Relaxed structures from a DFT study of these cases:
- dicarbonyl(cyclopentadienyl)cobalt adsorbed on a full inhibitor layer of butanethiol (bound by BuSH → C4H9S* + ½ H2; 5.7 per nm²) on bare Ru(0001)
- the reaction [C4H9S]* + CoCp(CO)2 → C5H5* + [C4H9S]Co(CO)2 (CoCp(CO)2 = dicarbonyl(cyclopentadienyl)cobalt) at a full inhibitor layer of butanethiol (bound by BuSH → C4H9S* + ½ H2; 5.7 per nm²) on bare Ru(0001)
- the reaction CoCp(CO)2 → Co(C5H5)(CO)* + CO* (CoCp(CO)2 = dicarbonyl(cyclopentadienyl)cobalt) at a full inhibitor layer of butanethiol (bound by BuSH → C4H9S* + ½ H2; 5.7 per nm²) on bare Ru(0001)
- the reaction CoCp(CO)2 → C7H4CoO2* + H* (by C-H scission; CoCp(CO)2 = dicarbonyl(cyclopentadienyl)cobalt) at a full inhibitor layer of butanethiol (bound by BuSH → C4H9S* + ½ H2; 5.7 per nm²) on bare Ru(0001)
- dicarbonyl(cyclopentadienyl)cobalt adsorbed on a full inhibitor layer of butanethiol (bound by BuSH → C4H9S* + ½ H2; 5.7 per nm²), less one molecule per cell, on bare Ru(0001)
- the reaction CoCp(CO)2 → C7H4CoO2* + H* (by C-H scission; CoCp(CO)2 = dicarbonyl(cyclopentadienyl)cobalt) at a full inhibitor layer of butanethiol (bound by BuSH → C4H9S* + ½ H2; 5.7 per nm²), less one molecule per cell, on bare Ru(0001)
- the reaction [C4H9S]* + CoCp(CO)2 → [C4H9S]Co(C5H5)(CO)* + CO (CoCp(CO)2 = dicarbonyl(cyclopentadienyl)cobalt) at a full inhibitor layer of butanethiol (bound by BuSH → C4H9S* + ½ H2; 5.7 per nm²), less one molecule per cell, on bare Ru(0001)
- the reaction CoCp(CO)2 → Co(C5H5)(CO)* + CO* (CoCp(CO)2 = dicarbonyl(cyclopentadienyl)cobalt) at a full inhibitor layer of butanethiol (bound by BuSH → C4H9S* + ½ H2; 5.7 per nm²), less one molecule per cell, on bare Ru(0001)

They can include metastable forms and reference structures, such as a clean host or a free molecule. Learned potentials proposed many of the starting structures, and made any amorphous part.

A molecule (C6CoH9O2S), relaxed in r2SCAN+rVV10:
19
C6CoH9O2S
C 1.718 -0.71 1.17
C 0.676 -0.083 0.259
C 1.198 0.92 -0.769
C 0.067 1.786 -1.281
S -1.426 0.817 -1.722
H 1.279 -1.457 1.831
H 2.497 -1.196 0.579
H 2.193 0.054 1.786
H -0.102 0.421 0.887
H 0.237 -0.934 -0.346
H 1.967 1.546 -0.306
H 1.671 0.374 -1.59
H 0.35 2.328 -2.185
H -0.219 2.522 -0.526
Co -1.48 -0.578 -0.059
C -3.158 -0.624 -0.305
O -4.293 -0.667 -0.464
C -1.551 -1.836 1.134
O -1.623 -2.684 1.905

A slab (C39CoH77O2Ru100S8), relaxed in r2SCAN+rVV10 with the first 50 atoms held:
227
Lattice="13.485 0 0 -6.7425 11.6784 0 0 0 30" pbc="T T F"
Ru 0 1.557 6
Ru 2.697 1.557 6
Ru 5.394 1.557 6
Ru 8.091 1.557 6
Ru 10.788 1.557 6
Ru -1.349 3.893 6
Ru 1.348 3.893 6
Ru 4.045 3.893 6
Ru 6.742 3.893 6
Ru 9.439 3.893 6
Ru -2.697 6.229 6
Ru 0 6.229 6
Ru 2.697 6.229 6
Ru 5.394 6.229 6
Ru 8.091 6.229 6
Ru -4.046 8.564 6
Ru -1.349 8.564 6
Ru 1.348 8.564 6
Ru 4.045 8.564 6
Ru 6.742 8.564 6
Ru -5.394 10.9 6
Ru -2.697 10.9 6
Ru 0 10.9 6
Ru 2.697 10.9 6
Ru 5.394 10.9 6
Ru 1.348 0.779 8.126
Ru 4.045 0.779 8.126
Ru 6.742 0.779 8.126
Ru 9.439 0.779 8.126
Ru 12.136 0.779 8.126
Ru 0 3.114 8.126
Ru 2.697 3.114 8.126
Ru 5.394 3.114 8.126
Ru 8.091 3.114 8.126
Ru 10.788 3.114 8.126
Ru -1.349 5.45 8.126
Ru 1.348 5.45 8.126
Ru 4.045 5.45 8.126
Ru 6.742 5.45 8.126
Ru 9.439 5.45 8.126
Ru -2.697 7.786 8.126
Ru 0 7.786 8.126
Ru 2.697 7.786 8.126
Ru 5.394 7.786 8.126
Ru 8.091 7.786 8.126
Ru -4.046 10.121 8.126
Ru -1.349 10.121 8.126
Ru 1.348 10.121 8.126
Ru 4.045 10.121 8.126
Ru 6.742 10.121 8.126
Ru 8.1 1.549 10.216
Ru 5.389 1.555 10.244
Ru 10.794 1.556 10.229
Ru 9.45 3.889 10.247
Ru -2.698 6.234 10.239
Ru -0.003 6.221 10.233
Ru 5.397 6.241 10.241
Ru 8.084 6.238 10.248
Ru -4.047 8.569 10.237
Ru -1.346 8.554 10.242
Ru 1.352 8.558 10.246
Ru 4.053 8.567 10.234
Ru 6.741 8.566 10.243
Ru 0.008 10.907 10.241
Ru 2.706 10.903 10.244
Ru 0.013 1.547 10.269
Ru 2.682 1.557 10.264
Ru -1.352 3.885 10.254
Ru 1.359 3.885 10.258
Ru 4.042 3.889 10.26
Ru 6.732 3.896 10.251
Ru 2.694 6.229 10.26
Ru -5.388 10.908 10.272
Ru -2.704 10.901 10.27
Ru 5.4 10.904 10.265
Ru 1.347 0.778 12.325
Ru 4.041 0.763 12.33
Ru 6.773 0.783 12.291
Ru 9.436 0.776 12.296
Ru 0 3.127 12.329
Ru 2.702 3.14 12.35
Ru 5.405 3.099 12.321
Ru 10.785 3.114 12.324
Ru 8.088 3.151 12.284
Ru -1.327 5.441 12.296
Ru 4.045 5.434 12.313
Ru 6.76 5.449 12.322
Ru 9.467 5.427 12.304
Ru 1.326 5.488 12.315
Ru -2.682 7.761 12.307
Ru 0.006 7.818 12.313
Ru 2.698 7.768 12.319
Ru 5.428 7.773 12.326
Ru 8.086 7.8 12.318
Ru -4.052 10.142 12.345
Ru -1.343 10.112 12.297
Ru 1.339 10.123 12.318
Ru 4.052 10.127 12.323
Ru 6.755 10.154 12.294
Ru 12.168 0.749 12.352
S -4.018 8.446 14.046
S 4.058 8.534 14.008
S 5.463 1.327 14.089
S 10.73 1.497 14.064
S -0.118 4.649 14.14
S 8.016 4.623 14.105
S 0.078 9.292 14.116
S 3.683 4.204 14.258
H 2.299 2.174 15.162
C 1.724 1.308 15.45
H -2.113 4.175 15.38
H -1.731 5.901 15.394
H 8.902 0.858 15.461
H 2.482 5.929 15.478
H 1.539 7.991 15.452
H -3.494 11.374 15.534
C 9.98 0.834 15.634
H -0.349 2.125 15.567
H 6.364 3.821 15.602
C -1.314 4.903 15.552
H 9.512 6.697 15.634
H -1.407 11.2 15.641
C 2.229 0.013 15.663
C 5.768 0.523 15.729
C 0.306 1.278 15.686
H 7.866 2.885 15.746
C 7.449 3.895 15.711
C 2.799 4.913 15.725
H 6.014 7.226 15.676
C 0.562 8.422 15.68
H 3.545 11.462 15.651
H 6.851 0.399 15.794
H -0.15 7.601 15.795
C -4.153 7.768 15.757
C 4.218 8.348 15.837
H 6.25 8.947 15.819
H 1.897 4.316 15.87
H 8.284 7.891 16.036
C 6.675 11.64 16.025
H 3.587 7.503 16.116
C -5.611 10.868 16.059
C 5.663 8.115 16.214
H 5.68 11.283 16.232
H 3.8 9.259 16.274
H -5.539 9.829 16.328
H -2.196 8.031 16.603
H -3.173 9.483 16.643
H 4.165 1.541 16.749
H 4.683 5.276 16.711
H 1.225 10.198 16.693
H 9.989 2.611 16.832
H 7.442 5.727 16.828
C -3.215 8.396 16.772
C 5.219 1.297 16.909
C 10.378 1.588 16.885
C 7.868 4.721 16.908
C -0.682 4.767 16.923
C 3.707 4.829 16.943
H 8.957 4.845 16.906
C 0.588 9.327 16.894
H 11.467 1.671 16.958
H 5.751 2.245 17.005
H 0.158 5.465 17.015
H -0.27 3.763 17.059
H -0.417 9.713 17.087
H 3.901 3.773 17.159
Co 1.3 0.689 17.427
C 5.88 7.95 17.718
H -2.124 6.059 17.815
H 10.941 4.365 17.917
H 6.95 7.805 17.895
H 2.13 8.28 17.947
C -1.709 5.068 18.01
H 3.102 6.579 18.035
H 5.399 7.024 18.046
H 8.757 0.85 18.099
C 9.853 0.897 18.14
C 1.099 8.595 18.13
H -2 11.268 18.105
H 3.46 11.535 18.14
C 5.352 0.495 18.2
H 6.339 4.006 18.239
C 7.43 4.086 18.225
C 3.111 5.496 18.181
C -3.67 8.076 18.197
H 6.388 0.157 18.316
H 7.811 3.058 18.276
H 2.066 5.195 18.287
H -3.904 7.009 18.272
H 0.525 7.671 18.268
H 5.816 10.06 18.258
C 1.359 2.094 18.401
H -4.61 8.601 18.392
H 4.296 9.202 18.541
C 5.385 9.107 18.578
C -5.128 11.404 18.806
O 1.433 2.983 19.134
H -1.705 7.932 19.103
H -2.446 9.53 19.236
H 3.896 1.629 19.329
C -2.65 8.458 19.258
H 1.639 10.345 19.291
C 4.923 1.272 19.435
C 10.308 1.586 19.418
C 7.9 4.87 19.443
C -1.154 5.012 19.426
H 4.905 5.472 19.416
H 7.507 5.89 19.428
C 1.045 9.435 19.399
H 11.4 1.603 19.476
H 9.958 2.622 19.455
H 8.991 4.939 19.47
C 3.858 5.161 19.464
H -0.288 5.671 19.537
H 5.564 2.142 19.594
H 5.662 8.96 19.623
H 0.021 9.733 19.632
H -0.829 4.005 19.686
H 3.84 4.086 19.652
O -4.937 10.785 19.761
H -1.905 5.325 20.154
H 4.969 0.652 20.332
H 9.931 1.076 20.306
H 3.405 5.656 20.325
H -3.011 8.216 20.259
H 1.435 8.881 20.255
H 7.572 4.4 20.371

A slab (C39CoH77O2Ru100S8), relaxed in r2SCAN+rVV10 with the first 50 atoms held:
227
Lattice="13.485 0 0 -6.7425 11.6784 0 0 0 30" pbc="T T F"
Ru 0 1.557 6
Ru 2.697 1.557 6
Ru 5.394 1.557 6
Ru 8.091 1.557 6
Ru 10.788 1.557 6
Ru -1.349 3.893 6
Ru 1.348 3.893 6
Ru 4.045 3.893 6
Ru 6.742 3.893 6
Ru 9.439 3.893 6
Ru -2.697 6.229 6
Ru 0 6.229 6
Ru 2.697 6.229 6
Ru 5.394 6.229 6
Ru 8.091 6.229 6
Ru -4.046 8.564 6
Ru -1.349 8.564 6
Ru 1.348 8.564 6
Ru 4.045 8.564 6
Ru 6.742 8.564 6
Ru -5.394 10.9 6
Ru -2.697 10.9 6
Ru 0 10.9 6
Ru 2.697 10.9 6
Ru 5.394 10.9 6
Ru 1.348 0.779 8.126
Ru 4.045 0.779 8.126
Ru 6.742 0.779 8.126
Ru 9.439 0.779 8.126
Ru 12.136 0.779 8.126
Ru 0 3.114 8.126
Ru 2.697 3.114 8.126
Ru 5.394 3.114 8.126
Ru 8.091 3.114 8.126
Ru 10.788 3.114 8.126
Ru -1.349 5.45 8.126
Ru 1.348 5.45 8.126
Ru 4.045 5.45 8.126
Ru 6.742 5.45 8.126
Ru 9.439 5.45 8.126
Ru -2.697 7.786 8.126
Ru 0 7.786 8.126
Ru 2.697 7.786 8.126
Ru 5.394 7.786 8.126
Ru 8.091 7.786 8.126
Ru -4.046 10.121 8.126
Ru -1.349 10.121 8.126
Ru 1.348 10.121 8.126
Ru 4.045 10.121 8.126
Ru 6.742 10.121 8.126
Ru 8.099 1.55 10.217
Ru 5.389 1.555 10.244
Ru 10.794 1.556 10.229
Ru 9.45 3.889 10.247
Ru -2.699 6.234 10.239
Ru -0.003 6.221 10.233
Ru 5.397 6.241 10.241
Ru 8.084 6.238 10.248
Ru -4.047 8.569 10.237
Ru -1.347 8.555 10.242
Ru 1.351 8.558 10.245
Ru 4.053 8.566 10.234
Ru 6.741 8.567 10.244
Ru 0.007 10.907 10.241
Ru 2.705 10.903 10.243
Ru 0.012 1.547 10.269
Ru 2.681 1.557 10.264
Ru -1.351 3.885 10.253
Ru 1.359 3.886 10.258
Ru 4.042 3.89 10.259
Ru 6.732 3.896 10.25
Ru 2.694 6.229 10.26
Ru -5.388 10.908 10.272
Ru -2.704 10.901 10.27
Ru 5.4 10.904 10.265
Ru 1.347 0.779 12.325
Ru 4.04 0.764 12.329
Ru 6.772 0.783 12.292
Ru 9.435 0.776 12.296
Ru 0 3.126 12.328
Ru 5.405 3.099 12.321
Ru 10.785 3.114 12.324
Ru 8.088 3.151 12.285
Ru -1.328 5.441 12.295
Ru 4.045 5.434 12.313
Ru 6.76 5.45 12.321
Ru 9.467 5.428 12.304
Ru 1.326 5.488 12.315
Ru -2.682 7.762 12.308
Ru 0.005 7.818 12.313
Ru 2.697 7.769 12.318
Ru 5.428 7.773 12.327
Ru 8.085 7.8 12.318
Ru -4.052 10.142 12.345
Ru -1.344 10.112 12.297
Ru 1.339 10.123 12.318
Ru 4.051 10.127 12.322
Ru 6.755 10.155 12.294
Ru 12.168 0.749 12.353
Ru 2.702 3.141 12.35
S -4.019 8.448 14.046
S 4.055 8.534 14.007
S 5.461 1.332 14.087
S 10.726 1.501 14.062
S 8.014 4.625 14.106
S -0.115 4.652 14.136
S 0.075 9.295 14.114
S 3.682 4.207 14.259
H 2.297 2.199 15.185
H -2.099 4.185 15.394
H -1.725 5.912 15.385
H 8.897 0.896 15.473
C 1.719 1.33 15.456
H 2.477 5.935 15.469
H 1.515 7.979 15.458
H -3.505 11.39 15.516
C 2.219 0.03 15.647
C 9.975 0.864 15.644
H -0.354 2.15 15.574
H 6.347 3.849 15.6
C -1.302 4.918 15.553
H 9.517 6.707 15.643
H -1.406 11.21 15.641
C 5.764 0.534 15.729
C 0.299 1.3 15.683
C 7.432 3.912 15.714
C 2.792 4.92 15.719
H 5.992 7.24 15.708
C 0.546 8.43 15.683
H 3.53 11.49 15.675
H 6.848 0.416 15.796
H 7.838 2.898 15.757
H -0.181 7.623 15.806
C -4.161 7.776 15.759
C 4.193 8.361 15.839
H 6.223 8.964 15.841
H 1.889 4.324 15.861
H 8.273 7.888 16.03
C -5.625 10.882 16.024
C 6.663 11.658 15.998
H 3.56 7.518 16.118
C 5.633 8.133 16.234
H 5.666 11.299 16.19
H 3.769 9.275 16.263
H -5.557 9.838 16.272
H -2.211 8.077 16.607
H 4.663 5.3 16.724
H -3.22 9.507 16.658
H 1.239 10.204 16.679
H 4.146 1.514 16.766
H 9.997 2.654 16.823
H 7.437 5.748 16.825
C -3.238 8.419 16.779
C 5.211 1.306 16.909
C 10.383 1.63 16.884
C 7.853 4.739 16.91
C -0.66 4.802 16.92
C 3.692 4.836 16.943
H 8.943 4.853 16.914
C 0.589 9.345 16.889
H 11.473 1.71 16.95
H 5.715 2.271 16.985
H 0.183 5.497 16.993
H -0.251 3.797 17.07
H 3.9 3.78 17.15
H -0.41 9.749 17.079
Co 1.28 0.679 17.42
C 5.831 7.982 17.743
H -2.075 6.123 17.81
H -2.524 4.437 17.927
H 6.898 7.837 17.935
C -1.677 5.126 18.01
H 3.037 6.563 18.044
H 2.116 8.29 17.956
H 8.769 0.902 18.112
H 5.342 7.061 18.074
C 1.089 8.617 18.132
H -1.907 11.263 18.125
C 5.396 0.523 18.205
C 9.864 0.955 18.15
H 6.31 4.038 18.232
C 7.402 4.111 18.227
C 3.075 5.48 18.183
C -3.686 8.078 18.201
H 3.477 11.596 18.166
H 6.449 0.241 18.314
H 7.775 3.081 18.284
H 2.038 5.15 18.283
H -3.885 7.004 18.27
H 0.503 7.701 18.277
H 5.764 10.099 18.252
C 1.35 2.068 18.417
H -4.643 8.571 18.395
H 4.239 9.246 18.528
C 5.327 9.151 18.581
C -5.197 11.369 18.793
H -1.716 8.007 19.104
O 1.424 2.949 19.162
H 3.888 1.574 19.348
C -2.683 8.49 19.266
H -2.526 9.57 19.258
H 1.637 10.375 19.277
C 4.937 1.288 19.438
C 10.317 1.668 19.417
H 9.962 2.701 19.436
C 7.866 4.897 19.445
C -1.115 5.072 19.423
H 4.862 5.495 19.428
H 7.48 5.919 19.423
C 1.037 9.469 19.393
H 11.408 1.69 19.474
H 8.958 4.96 19.481
C 3.824 5.155 19.467
H -0.246 5.728 19.528
H 5.523 2.2 19.574
H 3.834 4.078 19.647
H 5.59 9.019 19.632
H 0.014 9.776 19.621
H -0.794 4.064 19.685
O -5.039 10.735 19.745
H -1.862 5.391 20.154
H 5.042 0.685 20.342
H 9.943 1.17 20.314
H 3.353 5.63 20.33
H -3.032 8.22 20.264
H 1.423 8.922 20.255
H 7.528 4.431 20.372

A slab (C39CoH77O2Ru100S8), relaxed in r2SCAN+rVV10 with the first 50 atoms held:
227
Lattice="13.485 0 0 -6.7425 11.6784 0 0 0 30" pbc="T T F"
Ru 0 1.557 6
Ru 2.697 1.557 6
Ru 5.394 1.557 6
Ru 8.091 1.557 6
Ru 10.788 1.557 6
Ru -1.349 3.893 6
Ru 1.348 3.893 6
Ru 4.045 3.893 6
Ru 6.742 3.893 6
Ru 9.439 3.893 6
Ru -2.697 6.229 6
Ru 0 6.229 6
Ru 2.697 6.229 6
Ru 5.394 6.229 6
Ru 8.091 6.229 6
Ru -4.046 8.564 6
Ru -1.349 8.564 6
Ru 1.348 8.564 6
Ru 4.045 8.564 6
Ru 6.742 8.564 6
Ru -5.394 10.9 6
Ru -2.697 10.9 6
Ru 0 10.9 6
Ru 2.697 10.9 6
Ru 5.394 10.9 6
Ru 1.348 0.779 8.126
Ru 4.045 0.779 8.126
Ru 6.742 0.779 8.126
Ru 9.439 0.779 8.126
Ru 12.136 0.779 8.126
Ru 0 3.114 8.126
Ru 2.697 3.114 8.126
Ru 5.394 3.114 8.126
Ru 8.091 3.114 8.126
Ru 10.788 3.114 8.126
Ru -1.349 5.45 8.126
Ru 1.348 5.45 8.126
Ru 4.045 5.45 8.126
Ru 6.742 5.45 8.126
Ru 9.439 5.45 8.126
Ru -2.697 7.786 8.126
Ru 0 7.786 8.126
Ru 2.697 7.786 8.126
Ru 5.394 7.786 8.126
Ru 8.091 7.786 8.126
Ru -4.046 10.121 8.126
Ru -1.349 10.121 8.126
Ru 1.348 10.121 8.126
Ru 4.045 10.121 8.126
Ru 6.742 10.121 8.126
Ru 8.093 1.55 10.228
Ru 5.389 1.555 10.233
Ru 10.787 1.556 10.24
Ru 1.352 3.887 10.241
Ru 4.042 3.891 10.245
Ru 6.737 3.905 10.242
Ru -2.713 6.234 10.227
Ru -0.01 6.223 10.23
Ru 5.399 6.238 10.245
Ru -4.059 8.597 10.249
Ru -1.342 8.561 10.22
Ru 1.353 8.555 10.241
Ru 4.05 8.565 10.232
Ru -5.399 10.917 10.216
Ru 0.003 10.902 10.243
Ru 2.703 10.899 10.228
Ru 0.005 1.554 10.252
Ru 2.682 1.55 10.262
Ru -1.376 3.901 10.253
Ru 9.447 3.903 10.25
Ru 2.693 6.22 10.256
Ru 8.108 6.219 10.275
Ru 6.74 8.587 10.276
Ru -2.709 10.888 10.262
Ru 5.409 10.891 10.26
Ru 1.337 0.781 12.312
Ru 4.064 0.787 12.305
Ru 6.792 0.769 12.29
Ru 9.44 0.756 12.293
Ru 12.14 0.76 12.311
Ru 2.677 3.136 12.333
Ru 5.414 3.103 12.307
Ru 8.082 3.137 12.288
Ru 10.788 3.086 12.335
Ru -0.01 3.155 12.302
Ru -1.34 5.439 12.313
Ru 4.049 5.414 12.314
Ru 1.329 5.467 12.286
Ru 6.706 5.459 12.28
Ru -2.696 7.772 12.276
Ru 0.002 7.821 12.299
Ru 2.673 7.757 12.31
Ru 5.394 7.76 12.327
Ru 8.082 7.777 12.324
Ru -1.35 10.077 12.289
Ru 1.354 10.111 12.304
Ru 4.041 10.089 12.309
Ru 6.781 10.126 12.481
Ru -4.009 10.178 12.505
Ru 9.397 5.422 12.58
S 5.47 1.472 14.008
S 3.951 8.544 14.041
S 10.705 1.469 14.087
S -3.925 7.166 14.057
S 0.078 9.33 14.099
S -0.241 4.632 14.178
S 3.593 4.24 14.27
C 7.045 9.476 14.311
S 8.584 4.099 14.353
C -3.552 10.231 14.354
Co -5.397 11.088 14.535
H 0.31 2.07 14.556
H 7.093 5.923 15.046
H 6.286 4.344 15.071
O 6.739 8.678 15.141
C 0.654 1.274 15.195
O -2.794 10.025 15.246
C 7.21 4.87 15.333
H 2.804 1.724 15.356
H -2.236 4.13 15.439
H 1.925 5.669 15.374
H 12.331 0.037 15.486
H 9.157 0.285 15.484
H 1.394 7.955 15.536
C 1.983 1.095 15.647
H -0.31 7.511 15.6
C 0.382 8.353 15.645
C 13.359 0.215 15.732
C 9.748 1.184 15.669
H 9.075 2.043 15.659
C -1.175 4.117 15.704
C 2.863 5.197 15.672
C 3.813 9.348 15.701
H 2.831 9.829 15.69
H 4.58 10.119 15.669
C 5.179 1.383 15.815
H 3.612 5.973 15.844
C -3.423 7.045 15.829
H -2.425 7.487 15.834
H 4.5 0.542 15.937
H -0.877 3.081 15.874
H 4.656 2.318 16.037
H -3.354 5.975 16.038
H 7.179 1.915 16.361
H -4.434 8.815 16.471
C -4.742 11.639 16.514
H 6.804 0.216 16.55
C -6.037 11.104 16.578
C 6.401 1.222 16.684
H 1.827 3.664 16.782
C 7.513 4.729 16.819
H -1.271 5.96 16.819
H 8.143 7.355 16.764
C -4.335 7.777 16.789
H 4.943 7.882 16.762
H 3.563 3.612 16.941
C 2.712 4.302 16.892
C -0.857 4.956 16.926
C 4.012 8.441 16.894
C 0.201 9.188 16.897
H -0.807 9.617 16.9
H 0.901 10.032 16.876
C 10.523 1.123 16.97
H 11.256 1.932 17.014
H 0.224 5.077 17.022
H 3.201 7.711 16.955
H -3.87 11.207 16.975
H 11.083 0.191 17.051
H 7.684 3.676 17.06
H 8.445 5.244 17.068
H 7.157 10.2 17.089
H 6.181 6.303 17.426
H 5.469 4.707 17.463
C 6.385 5.261 17.694
H 8.838 0.421 18.099
H 9.03 2.162 18.125
H 10.998 4.141 18.079
H 4.914 9.952 18.125
C 9.586 1.218 18.17
C 6.05 1.477 18.154
C -1.408 4.307 18.195
C 2.662 5.062 18.212
H 1.815 5.756 18.219
H -0.239 7.516 18.177
C -3.778 7.73 18.208
H 1.449 7.969 18.151
H -2.747 8.108 18.204
C 0.434 8.378 18.168
C 4.074 9.251 18.188
H 3.916 1.062 18.252
H 5.844 2.545 18.285
H -0.957 3.313 18.301
H 3.56 5.684 18.295
H 3.17 9.866 18.275
H -1.811 11.304 18.385
H -3.721 6.688 18.547
C 4.853 0.68 18.662
H 6.924 1.256 18.771
H -4.606 9.608 18.908
C 6.704 5.16 19.18
H 7.823 8.22 19.166
C -4.619 8.549 19.179
H 1.696 3.478 19.339
H 3.456 3.468 19.443
C 2.579 4.121 19.406
H 7.563 5.784 19.438
H -1.63 6.098 19.406
H 5.123 7.76 19.36
C 4.228 8.384 19.43
C 0.236 9.196 19.437
H 0.881 10.08 19.44
C 10.323 1.116 19.499
H 6.951 4.133 19.461
C -1.146 5.12 19.456
H -0.796 9.542 19.526
H 10.874 0.175 19.57
H 11.044 1.929 19.61
H -0.076 5.288 19.6
H 3.371 7.718 19.557
H 4.779 0.735 19.75
H 5.861 5.479 19.797
H -4.254 8.461 20.205
H 9.632 1.164 20.343
H -1.525 4.608 20.343
H 0.469 8.61 20.329
H 4.314 8.993 20.332
H 2.528 4.665 20.351

A slab (C32H72Ru100S8), relaxed in r2SCAN+rVV10 with the first 50 atoms held:
212
Lattice="13.485 0 0 -6.7425 11.6784 0 0 0 27.5" pbc="T T F"
Ru 0 1.557 6
Ru 2.697 1.557 6
Ru 5.394 1.557 6
Ru 8.091 1.557 6
Ru 10.788 1.557 6
Ru -1.349 3.893 6
Ru 1.348 3.893 6
Ru 4.045 3.893 6
Ru 6.742 3.893 6
Ru 9.439 3.893 6
Ru -2.697 6.229 6
Ru 0 6.229 6
Ru 2.697 6.229 6
Ru 5.394 6.229 6
Ru 8.091 6.229 6
Ru -4.046 8.564 6
Ru -1.349 8.564 6
Ru 1.348 8.564 6
Ru 4.045 8.564 6
Ru 6.742 8.564 6
Ru -5.394 10.9 6
Ru -2.697 10.9 6
Ru 0 10.9 6
Ru 2.697 10.9 6
Ru 5.394 10.9 6
Ru 1.348 0.779 8.126
Ru 4.045 0.779 8.126
Ru 6.742 0.779 8.126
Ru 9.439 0.779 8.126
Ru 12.136 0.779 8.126
Ru 0 3.114 8.126
Ru 2.697 3.114 8.126
Ru 5.394 3.114 8.126
Ru 8.091 3.114 8.126
Ru 10.788 3.114 8.126
Ru -1.349 5.45 8.126
Ru 1.348 5.45 8.126
Ru 4.045 5.45 8.126
Ru 6.742 5.45 8.126
Ru 9.439 5.45 8.126
Ru -2.697 7.786 8.126
Ru 0 7.786 8.126
Ru 2.697 7.786 8.126
Ru 5.394 7.786 8.126
Ru 8.091 7.786 8.126
Ru -4.046 10.121 8.126
Ru -1.349 10.121 8.126
Ru 1.348 10.121 8.126
Ru 4.045 10.121 8.126
Ru 6.742 10.121 8.126
Ru 8.093 1.545 10.236
Ru 5.388 1.556 10.232
Ru 10.79 1.559 10.234
Ru -1.36 3.89 10.243
Ru 4.039 3.894 10.25
Ru 6.733 3.9 10.242
Ru -2.705 6.243 10.221
Ru -0.007 6.229 10.229
Ru 5.404 6.242 10.246
Ru 8.089 6.24 10.248
Ru -1.346 8.558 10.24
Ru 1.355 8.557 10.244
Ru 6.744 8.569 10.237
Ru 0.003 10.904 10.244
Ru 2.706 10.896 10.228
Ru 0.005 1.547 10.261
Ru 2.687 1.558 10.264
Ru 1.354 3.882 10.253
Ru 9.447 3.897 10.25
Ru 2.693 6.235 10.26
Ru -4.045 8.564 10.252
Ru 4.055 8.551 10.257
Ru -5.398 10.901 10.262
Ru -2.701 10.9 10.254
Ru 5.403 10.897 10.264
Ru 12.177 0.748 12.348
Ru 1.343 0.766 12.31
Ru 4.012 0.758 12.339
Ru 6.781 0.773 12.31
Ru 9.448 0.76 12.29
Ru -0.002 3.132 12.321
Ru 5.406 3.101 12.309
Ru 8.075 3.149 12.293
Ru 10.782 3.085 12.329
Ru -1.357 5.449 12.288
Ru 4.041 5.429 12.311
Ru 9.415 5.428 12.312
Ru 1.326 5.473 12.302
Ru 6.745 5.456 12.284
Ru -2.734 7.784 12.33
Ru 0.009 7.81 12.311
Ru -1.365 10.097 12.315
Ru 1.367 10.119 12.319
Ru 4.052 10.108 12.282
Ru 6.765 10.142 12.298
Ru -4.067 10.152 12.297
Ru 2.69 3.143 12.354
Ru 2.752 7.8 12.357
Ru 5.401 7.811 12.354
Ru 8.113 7.827 12.363
S 5.417 1.506 14.009
S 0.039 9.323 14.046
S 10.673 1.527 14.107
S -0.219 4.623 14.087
S 8.569 4.367 14.249
S 3.545 4.285 14.287
S -4.002 7.73 14.294
S 4.099 7.861 14.309
H -3.733 10.16 14.718
H 6.973 6.155 14.85
H 4.842 10.109 14.975
H 3.083 9.902 15.104
H 8.558 1.685 15.195
H 2.085 6.003 15.234
H 6.385 4.54 15.294
C 7.263 5.192 15.289
C -3.884 9.256 15.326
C 4.049 9.429 15.306
H -2.074 3.923 15.367
C 9.512 1.292 15.555
C 2.518 5.075 15.61
H 9.423 0.21 15.657
H 3.158 2.149 15.727
C -1.091 4.283 15.673
C 5.23 1.662 15.843
H 1.71 4.368 15.815
C 0.28 8.87 15.81
H 7.662 10.061 15.795
H 1.318 8.532 15.886
H -2.961 9.107 15.898
H 3.463 0.448 15.968
H -1.723 6.295 15.997
H -0.375 8.015 15.982
H 5.571 2.673 16.084
H -0.545 3.466 16.156
C -5.089 9.383 16.249
H 5.917 0.937 16.282
C 3.793 1.447 16.274
H 7.896 8.41 16.337
H 0.575 10.887 16.495
C -1.19 5.511 16.551
H 4.161 6.021 16.596
H 8.715 6.066 16.588
H -1.083 10.314 16.607
H 10.071 3.031 16.659
C 7.858 5.387 16.675
C 9.949 1.961 16.837
C 3.369 5.307 16.841
H -0.186 5.89 16.774
C 4.196 9.07 16.778
C -0.038 10.014 16.751
H 8.255 4.43 17.035
H 3.486 8.272 17.024
H 5.196 8.659 16.955
H 3.868 4.373 17.124
H 10.923 1.579 17.16
H 6.391 6.833 17.293
H 2.965 10.678 17.448
H 4.672 11.051 17.466
H 7.961 2.199 17.623
H 10.526 4.934 17.616
C -4.699 9.865 17.642
H -4.136 10.8 17.563
H 1.503 1.072 17.741
H 1.786 2.806 17.686
C 6.867 5.932 17.695
H 2.046 6.751 17.744
C 3.947 10.262 17.691
C 3.601 1.638 17.779
H 6.061 5.206 17.842
C 8.914 1.759 17.943
C -1.928 5.209 17.852
C 2.554 5.819 18.025
H 8.722 0.689 18.075
C 2.136 1.872 18.131
H 4.197 2.491 18.122
H -4.011 9.135 18.087
H 6.885 10.782 18.125
C 0.19 9.616 18.207
H 3.991 0.768 18.318
H -1.478 4.333 18.334
H 1.757 5.103 18.258
H -2.343 7.278 18.343
H -0.272 8.641 18.385
H 1.263 9.48 18.378
C 7.583 10.056 18.551
H 7.044 9.115 18.673
C -1.925 6.385 18.817
H 8.329 6.984 18.9
C 7.534 6.243 19.027
H 4.203 6.782 19.05
H 0.009 11.633 19
H -0.908 6.622 19.14
H -1.466 10.674 19.108
H 1.979 1.931 19.21
H 9.514 3.439 19.178
C 3.991 9.912 19.172
C -0.378 10.629 19.191
C 9.348 2.364 19.271
C 3.418 6.051 19.258
H 3.246 9.151 19.417
H 7.987 5.346 19.456
H 4.967 9.517 19.46
H -5.614 10.411 19.543
H 10.285 1.916 19.613
H 3.906 5.124 19.569
H -2.519 6.174 19.71
H 6.822 6.636 19.755
H 3.789 10.788 19.793
H 8.597 2.206 20.048
H 2.831 6.419 20.102
H -0.133 10.366 20.222
